Relaxed crystal structures

Ag3Cr2O8 (P21/c), relaxed in r2SCAN:
{"group": "P2_1/c", "cell": {"a": 6.943, "b": 5.565, "c": 9.742, "beta": 88.52}, "sites": [["Ag", "2a", 0, 0, 0], ["Ag", "4e", 0.2775, 0.474, 0.129], ["Cr", "4e", 0.2252, 0.9564, 0.3113], ["O", "4e", 0.2183, 0.8859, 0.1442], ["O", "4e", 0.2179, 0.2462, 0.333], ["O", "4e", 0.0333, 0.8331, 0.3931], ["O", "4e", 0.4204, 0.8499, 0.3776]]}

Ag7Cr4O16 (R-3m), relaxed in r2SCAN:
{"group": "R-3m", "cell": {"a": 6.309, "c": 30.896}, "sites": [["Ag", "3b", 0, 0, 0.5], ["Ag", "18h", 0.503, 0.497, 0.2529], ["Cr", "6c", 0, 0, 0.1897], ["Cr", "6c", 0, 0, 0.3105], ["O", "6c", 0, 0, 0.1366], ["O", "6c", 0, 0, 0.3641], ["O", "18h", 0.1439, 0.8561, 0.2076], ["O", "18h", 0.1422, 0.8578, 0.7077]]}

PdCrO4 (Pmn21), relaxed in r2SCAN:
{"group": "Pmn2_1", "cell": {"a": 2.994, "b": 8.804, "c": 4.508}, "sites": [["Cr", "2a", 0, 0.8794, 0], ["Pd", "2a", 0, 0.372, -0.0007], ["O", "2a", 0, 0.0197, 0.3108], ["O", "2a", 0, 0.7459, 0.6705], ["O", "2a", 0, 0.4999, 0.3613], ["O", "2a", 0, 0.2248, 0.6643]]}

Tl2Cr2O7 (R3m), relaxed in r2SCAN:
{"group": "R3m", "cell": {"a": 7, "c": 17.675}, "sites": [["Tl", "3a", 0, 0, 0], ["Tl", "9b", 0.1617, 0.8383, 0.8234], ["Cr", "3a", 0, 0, 0.5045], ["Cr", "9b", 0.1648, 0.8352, 0.3308], ["O", "3a", 0, 0, 0.1248], ["O", "3a", 0, 0, 0.8786], ["O", "9b", 0.1325, 0.8675, 0.687], ["O", "9b", 0.1371, 0.8629, 0.444], ["O", "9b", 0.1976, 0.8024, 0.2277], ["O", "9b", 0.2047, 0.7953, 0.9856]]}

Ag11Cr6O24 (C2/m), relaxed in r2SCAN+U:
{"group": "C2/m", "cell": {"a": 21.065, "b": 6.394, "c": 8.87, "beta": 115.98}, "sites": [["Ag", "4i", 0.3315, 0, 0.3393], ["Ag", "4i", 0.1601, 0, 0.1535], ["Ag", "2d", 0, 0.5, 0.5], ["Ag", "8j", 0.0788, 0.2331, 0.3072], ["Ag", "4e", 0.25, 0.25, 0], ["Cr", "4i", 0.2537, 0, 0.6259], ["Cr", "4i", 0.5831, 0, 0.9447], ["Cr", "4i", 0.9147, 0, 0.3022], ["O", "4i", 0.1822, 0, 0.4452], ["O", "4i", 0.3257, 0, 0.5924], ["O", "8j", 0.254, 0.2118, 0.7338], ["O", "4i", 0.5097, 0, 0.7605], ["O", "4i", 0.654, 0, 0.9065], ["O", "8j", 0.5838, 0.2084, 0.0524], ["O", "4i", 0.8428, 0, 0.1188], ["O", "4i", 0.9852, 0, 0.2695], ["O", "8j", 0.9144, 0.2131, 0.4093]]}

Ag5Cr3O12 (P-3m1), relaxed in r2SCAN:
{"group": "P-3m1", "cell": {"a": 6.278, "c": 15.472}, "sites": [["Ag", "1a", 0, 0, 0], ["Ag", "3f", 0.5, 0, 0.5], ["Ag", "6i", 0.8312, 0.1688, 0.1736], ["Cr", "2c", 0, 0, 0.3833], ["Cr", "2d", "1/3", "2/3", 0.0472], ["Cr", "2d", "1/3", "2/3", 0.2883], ["O", "2c", 0, 0, 0.2765], ["O", "2d", "1/3", "2/3", 0.9414], ["O", "2d", "1/3", "2/3", 0.3948], ["O", "6i", 0.8564, 0.1436, 0.4193], ["O", "6i", 0.1887, 0.8113, 0.0831], ["O", "6i", 0.4764, 0.5236, 0.2519]]}

PdCr2O6 (Cmmm), relaxed in r2SCAN:
{"group": "Cmmm", "cell": {"a": 6.252, "b": 6.305, "c": 8.924}, "sites": [["Cr", "2a", 0, 0, 0], ["Cr", "4k", 0, 0, 0.335], ["Cr", "2c", 0.5, 0, 0.5], ["Pd", "4l", 0, 0.5, 0.1701], ["O", "4g", 0.2951, 0, 0], ["O", "8o", 0.2982, 0, 0.3415], ["O", "8n", 0, 0.1873, 0.169], ["O", "4j", 0, 0.1971, 0.5]]}

CoCr2O6 (P42/mnm), relaxed in r2SCAN:
{"group": "P4_2/mnm", "cell": {"a": 4.352, "c": 8.63}, "sites": [["Co", "2a", 0, 0, 0], ["Cr", "4e", 0, 0, 0.3333], ["O", "4f", 0.3012, 0.3012, 0], ["O", "8j", 0.3046, 0.3046, 0.3342]]}
